Relaxed structures from a DFT study of the Σ43 (335)[1-10] symmetric tilt grain boundary in diamond-cubic Si

They can include metastable forms and reference structures, such as a clean host or a free molecule. Learned potentials proposed many of the starting structures, and made any amorphous part.

One form of the boundary (Si144), relaxed in r2SCAN:
144
Lattice="7.6993 0 0 -1.9248 12.622 0 0 0 30.4344" pbc="T T T"
Si 0.003 0.011 0.014
Si 3.847 0.001 0.032
Si 3.845 2.343 0.325
Si 0.006 2.354 0.324
Si 3.855 9.348 0.933
Si -0.002 9.357 0.969
Si -0.008 11.703 1.009
Si 3.858 11.69 0.991
Si 1.95 6.165 1.741
Si 5.761 6.163 1.914
Si 1.934 8.528 2.035
Si 5.768 8.52 2.05
Si 0.013 2.944 2.643
Si 3.838 2.916 2.649
Si 0.062 5.298 2.846
Si 3.798 5.275 2.885
Si -0.027 12.295 3.244
Si 3.875 12.278 3.228
Si 1.913 1.981 3.636
Si 5.787 1.968 3.587
Si 1.926 9.262 4.316
Si 1.92 11.583 4.337
Si 5.771 9.098 4.354
Si 5.778 11.473 4.394
Si 0.686 6.03 5.008
Si 3.155 6.03 5.026
Si 0.06 8.311 5.374
Si 3.787 8.313 5.385
Si 5.776 1.568 5.905
Si 1.921 1.678 5.981
Si 0.019 0.28 6.315
Si 3.828 0.284 6.314
Si -0.001 4.805 6.896
Si 3.837 4.806 6.911
Si 5.769 3.48 7.173
Si 1.918 3.536 7.428
Si -0.041 8.672 7.741
Si 3.885 8.672 7.752
Si -0.706 6.495 8.353
Si 4.543 6.495 8.373
Si 1.92 12 8.525
Si 5.776 12.101 8.556
Si 1.92 9.596 8.734
Si 5.775 9.746 8.708
Si 5.76 2.702 9.463
Si 1.944 0.292 9.633
Si 5.752 0.318 9.596
Si 1.935 2.667 9.605
Si -0.058 5.856 10.491
Si 3.914 5.876 10.528
Si -0.028 3.505 10.61
Si 3.876 3.53 10.623
Si 1.92 9.124 11.08
Si 5.78 9.126 11.067
Si 1.913 6.789 11.374
Si 5.796 6.798 11.569
Si 0.005 12.334 11.923
Si 3.843 12.35 11.893
Si 3.853 9.999 12.135
Si -0.003 9.987 12.161
Si -0.017 2.929 12.878
Si 3.864 2.938 12.886
Si -0.006 0.575 12.959
Si 3.854 0.581 12.976
Si 1.901 6.196 13.664
Si 5.797 6.208 13.805
Si 1.919 3.851 13.869
Si 5.779 3.854 13.917
Si 0.002 9.402 14.488
Si 3.846 9.41 14.458
Si 3.821 7.06 14.704
Si 0.027 7.065 14.826
Si 3.852 -0.001 15.249
Si 5.771 12.611 15.231
Si 1.93 10.279 15.543
Si 5.768 10.268 15.541
Si 1.916 0.932 16.208
Si 5.782 0.919 16.227
Si 1.92 3.274 16.151
Si 5.776 3.265 16.186
Si 3.824 6.457 16.958
Si 0.013 6.459 17.131
Si 0.006 4.102 17.267
Si 3.84 4.094 17.252
Si 1.937 9.706 17.867
Si 5.761 9.678 17.86
Si 1.977 7.347 18.102
Si 5.713 7.324 18.063
Si 1.899 0.344 18.445
Si 5.802 0.327 18.462
Si -0.013 10.654 18.804
Si 3.862 10.641 18.853
Si 3.848 3.36 19.533
Si 3.855 1.039 19.555
Si -0.004 1.149 19.611
Si 0.004 3.524 19.571
Si 2.619 6.592 20.243
Si 5.088 6.592 20.226
Si 1.988 4.309 20.602
Si 5.715 4.311 20.591
Si -0.001 11.054 21.123
Si 3.853 10.944 21.198
Si 1.946 12.338 21.531
Si 5.756 12.342 21.532
Si 1.937 7.816 22.129
Si 5.775 7.817 22.113
Si 0.005 9.142 22.39
Si 3.857 9.086 22.646
Si 1.889 3.95 22.969
Si 5.815 3.95 22.958
Si 1.232 6.127 23.59
Si 6.48 6.127 23.571
Si 3.854 0.622 23.742
Si -0.001 0.521 23.773
Si -0.001 2.876 23.925
Si 3.855 3.026 23.952
Si 0.014 9.92 24.68
Si 3.84 9.955 24.822
Si 0.023 12.303 24.813
Si 3.83 12.33 24.85
Si 1.86 6.746 25.746
Si 5.832 6.766 25.709
Si 1.899 9.092 25.84
Si 5.803 9.117 25.827
Si -0.006 3.496 26.284
Si 3.855 3.498 26.297
Si 3.862 5.833 26.591
Si -0.022 5.824 26.787
Si 1.932 0.272 27.11
Si 5.769 0.288 27.14
Si 1.922 2.623 27.352
Si 5.777 2.635 27.379
Si 1.91 9.684 28.103
Si 5.791 9.693 28.095
Si 1.92 12.041 28.193
Si 5.78 12.047 28.176
Si 3.874 6.425 28.881
Si -0.022 6.414 29.023
Si -0.004 8.768 29.134
Si 3.856 8.771 29.086
Si 1.928 3.212 29.676
Si 5.772 3.22 29.706
Si 1.953 5.562 29.922
Si 5.748 5.557 30.043

The cleaved cell (Si144), relaxed in r2SCAN:
144
Lattice="7.6993 0 0 -1.9248 12.622 0 0 0 43.4344" pbc="T T F"
Si 1.398 12.425 6.873
Si 7.072 0.945 7.116
Si 4.302 4.545 7.072
Si 1.628 1.433 7.25
Si 6.123 3.099 7.918
Si 2.265 3.601 7.866
Si 0.168 4.665 8.002
Si -0.014 8.999 8.138
Si 4.663 6.384 8.604
Si -0.628 6.74 8.623
Si 3.937 8.618 8.781
Si 5.65 12.272 9.142
Si 1.834 12.01 9.188
Si 5.83 9.875 9.329
Si 1.883 9.626 9.404
Si 1.959 2.662 10.106
Si 5.772 2.635 10.191
Si 1.868 0.28 10.282
Si 5.663 0.299 10.314
Si -0.001 5.868 10.83
Si 3.949 5.938 10.88
Si 0.016 3.507 11.167
Si 3.865 3.587 11.152
Si 1.922 9.123 11.726
Si 5.783 9.18 11.666
Si 1.944 6.779 11.836
Si 5.836 6.821 11.957
Si 3.804 12.319 12.566
Si -0.027 12.358 12.562
Si -0.002 10.012 12.784
Si 3.851 9.977 12.778
Si 0.022 2.955 13.449
Si 3.865 2.974 13.43
Si -0.034 0.595 13.572
Si 3.826 0.611 13.584
Si 1.921 6.192 14.154
Si 5.821 6.219 14.235
Si 5.795 3.875 14.447
Si 1.941 3.862 14.457
Si 0.003 9.409 15.084
Si 3.851 9.403 15.073
Si 3.848 7.051 15.203
Si 0.036 7.064 15.319
Si 3.841 0.021 15.848
Si 7.685 0.004 15.833
Si 1.93 10.292 16.127
Si 5.772 10.277 16.134
Si 1.934 3.285 16.731
Si 5.783 3.285 16.727
Si 1.908 0.945 16.802
Si 5.774 0.939 16.811
Si 3.846 6.456 17.474
Si 0.021 6.461 17.64
Si 0.01 4.11 17.822
Si 3.856 4.101 17.818
Si 1.939 9.716 18.441
Si 5.769 9.683 18.44
Si 5.727 7.326 18.596
Si 1.989 7.35 18.617
Si 5.803 0.338 19.04
Si 1.899 0.352 19.031
Si 3.867 10.648 19.422
Si -0.008 10.661 19.381
Si 3.857 1.042 20.132
Si 3.861 3.363 20.096
Si 0.007 3.534 20.127
Si -0.004 1.158 20.188
Si 2.625 6.595 20.77
Si 5.098 6.593 20.762
Si 1.993 4.315 21.15
Si 5.724 4.318 21.151
Si 0 11.065 21.695
Si 3.858 10.948 21.764
Si 1.953 12.338 22.104
Si 5.754 12.35 22.104
Si 1.943 7.818 22.664
Si 5.779 7.816 22.659
Si 0.008 9.141 22.939
Si 3.861 9.084 23.2
Si 1.895 3.955 23.519
Si 5.821 3.954 23.517
Si 1.239 6.131 24.134
Si 6.488 6.132 24.123
Si -0.005 0.531 24.341
Si 3.863 0.63 24.306
Si 0.006 2.888 24.487
Si 3.858 3.032 24.503
Si 0.015 9.923 25.226
Si 3.839 9.96 25.375
Si 0.026 12.307 25.353
Si 3.832 12.337 25.427
Si 1.868 6.75 26.288
Si 5.841 6.773 26.262
Si 1.897 9.095 26.383
Si 5.804 9.123 26.373
Si -0.003 3.514 26.845
Si 3.857 3.499 26.846
Si 3.867 5.833 27.132
Si -0.007 5.846 27.354
Si 1.928 0.289 27.635
Si 5.769 0.297 27.725
Si 1.924 2.639 27.907
Si 5.779 2.647 27.935
Si 1.899 9.694 28.641
Si 5.796 9.698 28.64
Si 1.89 12.049 28.738
Si 5.806 12.05 28.726
Si 3.88 6.42 29.419
Si -0.004 6.442 29.598
Si 3.847 8.762 29.592
Si -0.004 8.805 29.708
Si 1.929 3.22 30.235
Si 5.771 3.224 30.258
Si 1.972 5.572 30.495
Si 5.757 5.564 30.581
Si 0.061 0.034 30.998
Si 3.771 0.031 31.01
Si 0 2.37 31.318
Si 3.848 2.364 31.331
Si 3.841 11.648 31.707
Si 3.82 9.314 31.873
Si -0.019 9.418 31.981
Si -0.015 11.77 32.184
Si 1.939 6.162 32.781
Si 5.759 6.162 32.88
Si 1.901 8.545 33.034
Si 5.743 8.527 32.992
Si 0.096 2.892 33.647
Si 3.739 2.835 33.683
Si 0.022 5.249 33.829
Si 3.852 5.198 33.867
Si 3.862 12.265 33.901
Si 5.798 1.932 34.453
Si -0.028 12.565 34.457
Si 1.893 2.213 35.016
Si 5.653 9.121 35.294
Si 2.069 9.315 35.346
Si 5.663 11.511 35.264
Si 2.029 11.65 35.272
Si 2.952 6.421 35.622
Si 0.081 8.207 35.737
Si 0.657 6.03 35.973
Si 5.805 0.271 36.228
Si 3.814 8.313 36.561

The cleaved cell (Si144), relaxed in r2SCAN:
144
Lattice="7.6993 0 0 -1.9248 12.622 0 0 0 43.4344" pbc="T T F"
Si 0.058 0.189 6.993
Si 3.781 0.199 6.983
Si 3.915 4.951 7.002
Si 5.771 1.346 7.203
Si 1.922 1.555 7.346
Si -0.063 4.795 7.391
Si 5.684 3.564 7.676
Si 2.015 3.801 7.76
Si -0.078 8.792 8.529
Si 4.564 6.468 8.671
Si -0.715 6.572 8.722
Si 3.921 8.653 8.937
Si 1.927 12.001 9.192
Si 5.755 12.13 9.255
Si 1.89 9.641 9.474
Si 5.807 9.819 9.564
Si 1.933 2.688 9.976
Si 5.746 2.664 9.969
Si 1.95 0.296 10.262
Si 5.733 0.301 10.282
Si -0.053 5.871 10.898
Si 3.909 5.921 10.932
Si -0.02 3.504 11.051
Si 3.854 3.544 11.067
Si 1.918 9.106 11.789
Si 5.782 9.112 11.834
Si 1.907 6.764 11.883
Si 5.8 6.766 12.048
Si 3.837 12.343 12.556
Si 0.007 12.356 12.552
Si 0.01 10.011 12.843
Si 3.84 9.997 12.826
Si -0.008 2.944 13.36
Si 3.85 2.966 13.374
Si -0.005 0.592 13.567
Si 3.849 0.608 13.585
Si 1.899 6.178 14.188
Si 5.795 6.185 14.304
Si 1.913 3.841 14.403
Si 5.779 3.841 14.425
Si 0.006 9.402 15.134
Si 3.838 9.398 15.111
Si 3.824 7.041 15.237
Si 0.02 7.052 15.352
Si 7.696 0 15.834
Si 3.847 0.015 15.854
Si 1.928 10.289 16.17
Si 5.766 10.275 16.158
Si 1.919 3.27 16.695
Si 5.775 3.262 16.712
Si 1.913 0.934 16.811
Si 5.781 0.922 16.822
Si 3.829 6.447 17.499
Si 0.011 6.449 17.664
Si 0.002 4.094 17.808
Si 3.843 4.086 17.796
Si 1.935 9.707 18.476
Si 5.763 9.675 18.462
Si 1.976 7.34 18.643
Si 5.715 7.316 18.611
Si 1.899 0.342 19.043
Si 5.804 0.324 19.053
Si 3.864 10.638 19.449
Si -0.014 10.653 19.402
Si 3.857 1.032 20.144
Si 3.852 3.352 20.082
Si 0.001 3.522 20.119
Si -0.005 1.147 20.203
Si 2.618 6.585 20.787
Si 5.09 6.585 20.775
Si 1.987 4.304 21.145
Si 5.716 4.307 21.142
Si -0.004 11.059 21.714
Si 3.856 10.944 21.787
Si 1.947 12.333 22.124
Si 5.753 12.344 22.127
Si 1.937 7.811 22.677
Si 5.776 7.808 22.668
Si 0.002 9.134 22.957
Si 3.857 9.073 23.211
Si 1.89 3.941 23.514
Si 5.816 3.94 23.512
Si 1.236 6.117 24.136
Si 6.484 6.118 24.124
Si 3.852 0.619 24.33
Si -0.005 0.518 24.368
Si 0.003 2.875 24.483
Si 3.852 3.024 24.504
Si 0.008 9.913 25.246
Si 3.836 9.949 25.384
Si 0.021 12.295 25.399
Si 3.825 12.323 25.443
Si 1.866 6.741 26.289
Si 5.838 6.762 26.262
Si 1.895 9.085 26.391
Si 5.795 9.112 26.39
Si -0.003 3.5 26.837
Si 3.853 3.499 26.843
Si 3.864 5.836 27.141
Si -0.009 5.83 27.345
Si 1.922 0.264 27.698
Si 5.761 0.278 27.74
Si 1.925 2.619 27.896
Si 5.774 2.63 27.911
Si 1.899 9.682 28.648
Si 5.781 9.687 28.658
Si 1.903 12.03 28.791
Si 5.776 12.035 28.779
Si 3.879 6.437 29.429
Si -0.002 6.427 29.583
Si 3.834 8.785 29.644
Si -0.008 8.786 29.694
Si 1.936 3.217 30.212
Si 5.77 3.217 30.222
Si 1.975 5.564 30.481
Si 5.76 5.552 30.561
Si 1.886 12.61 31.079
Si 5.772 12.619 31.062
Si -0.004 2.342 31.255
Si 3.858 2.327 31.285
Si 3.791 9.365 31.932
Si -0.018 9.391 31.959
Si 3.835 11.718 32.054
Si -0.039 11.737 32.165
Si 1.96 6.175 32.747
Si 5.788 6.141 32.852
Si 5.736 8.506 32.941
Si 1.877 8.536 33.069
Si 0.137 2.943 33.564
Si 3.721 2.874 33.637
Si 3.869 5.216 33.831
Si 0.067 5.282 33.816
Si 5.809 1.948 34.027
Si 3.781 12.276 34.381
Si 0.13 12.431 34.456
Si 1.884 2.117 34.912
Si 5.855 11.316 34.904
Si 5.758 9.014 35.269
Si 2.06 9.408 35.351
Si 2.956 6.383 35.599
Si 0.193 8.108 35.674
Si 1.957 11.7 35.766
Si 0.687 5.92 36.014
Si 3.822 8.299 36.452
